Relaxed crystal structures

Sn2GeSi (I-42d), relaxed in HSE06:
{"group": "I-42d", "cell": {"a": 6.064, "c": 12.133}, "sites": [["Sn", "8d", 0.2564, 0.25, 0.125], ["Ge", "4a", 0, 0, 0], ["Si", "4b", 0, 0, 0.5]]}
